Relaxed surfaces of Mg7Pt2Au2 (I4/mmm)

Miller indices refer to the conventional cell with roughly a = 3.2 Å, c = 37.8 Å. A slab's termination, or an adsorbate's site, needn't be the most stable one. Unless it was free, the lattice is the bulk crystal's, which may come from another functional.

A (001) slab (2 Au, 7 Mg and 2 Pt atoms), relaxed in r2SCAN with the first 5 atoms held:
11
Lattice="3.3622 0 0 0 3.3622 0 0 0 29.5567" pbc="T T F"
Mg 1.681 1.681 11.693
Pt 0 0 13.088
Mg 1.681 1.681 14.453
Mg 0 0 16.318
Au 1.681 1.681 17.762
Mg 0 0 7.165
Pt 1.681 1.681 8.566
Mg 0 0 9.934
Mg 0 0 19.357
Au 1.681 1.681 20.971
Mg 0 0 22.366

A (001) slab (2 Au, 7 Mg and 2 Pt atoms), relaxed in r2SCAN:
11
Lattice="3.3622 0 0 0 3.3622 0 0 0 29.6483" pbc="T T F"
Mg 0 0 7.26
Pt 1.681 1.681 8.665
Mg 0 0 10.003
Mg 1.681 1.681 11.811
Au 0 0 13.248
Mg 1.681 1.681 14.824
Au 0 0 16.401
Mg 1.681 1.681 17.838
Mg 0 0 19.645
Pt 1.681 1.681 20.983
Mg 0 0 22.388
